Relaxed structures: Im-3m Cr(110) on F-43m GaAs(110)

2 cells of Cr(110) on 1 of GaAs(110), with [1-10] along [1-10]; the film is strained by −4.3% and −4.3% in the plane and +4.7% along its normal. The learned potential PET-MAD placed the film on the substrate, for up to three pairs of terminations. DFT then relaxed up to 6 Å on each side of the interface, with the rest of the substrate held and the rest of the film rigid, and the same atoms of each slab alone.

The interface (As12Cr24Ga12), relaxed in r2SCAN+rVV10:
48
Lattice="3.9949 0 0 0 5.6497 0 0 0 50.4" pbc="T T F"
As 3.987 1.229 7.541
Ga 1.99 2.421 8.21
Ga 3.994 0.015 9.694
As 1.995 4.246 9.794
As 3.994 1.387 11.76
Ga 1.997 2.811 11.792
Ga 0 0 13.773
As 1.998 4.237 13.773
As 0 1.412 15.771
Ga 1.998 2.825 15.771
Ga 0 0 17.768
As 1.998 4.237 17.768
As 0 1.412 19.766
Ga 1.998 2.825 19.766
Ga 0 0 21.763
As 1.998 4.237 21.763
As 0 1.412 23.761
Ga 1.998 2.825 23.761
As 2 4.232 25.779
Ga 0.002 5.642 25.763
As 0.003 1.406 27.766
Ga 2 2.818 27.785
Ga 0.003 0.27 29.902
As 2.001 4.096 29.912
Cr 2.002 0.068 31.929
Cr 0.004 4.205 31.872
Cr 2.002 2.819 32.027
Cr 0.004 1.431 32.109
Cr 0.004 0.003 34.081
Cr 2.002 1.42 34.132
Cr 0.004 2.842 34.118
Cr 2.002 4.249 34.059
Cr 2.002 0.009 36.201
Cr 0.005 1.422 36.216
Cr 2.002 2.839 36.211
Cr 0.005 4.25 36.199
Cr 0.005 0.011 38.313
Cr 2.002 1.424 38.313
Cr 0.005 2.836 38.313
Cr 2.002 4.249 38.313
Cr 2.002 0.011 40.497
Cr 0.005 1.424 40.497
Cr 2.002 2.836 40.497
Cr 0.005 4.249 40.497
Cr 0.005 0.011 42.682
Cr 2.002 1.424 42.682
Cr 0.005 2.836 42.682
Cr 2.002 4.249 42.682

The strained slab of Im-3m Cr(110) alone (Cr24), relaxed in r2SCAN+rVV10:
24
Lattice="3.9949 0 0 0 5.6497 0 0 0 24" pbc="T T F"
Cr 2.002 0.018 6.712
Cr 0.005 1.43 6.712
Cr 2.002 2.843 6.712
Cr 0.005 4.255 6.712
Cr 0.004 0.018 8.838
Cr 2.002 1.43 8.838
Cr 0.004 2.843 8.838
Cr 2.002 4.255 8.838
Cr 2.002 0.018 10.963
Cr 0.005 1.43 10.963
Cr 2.002 2.843 10.963
Cr 0.005 4.255 10.963
Cr 0.005 0.018 13.092
Cr 2.002 1.43 13.092
Cr 0.005 2.843 13.092
Cr 2.002 4.255 13.092
Cr 2.002 0.018 15.277
Cr 0.005 1.43 15.277
Cr 2.002 2.843 15.277
Cr 0.005 4.255 15.277
Cr 0.005 0.018 17.461
Cr 2.002 1.43 17.461
Cr 0.005 2.843 17.461
Cr 2.002 4.255 17.461
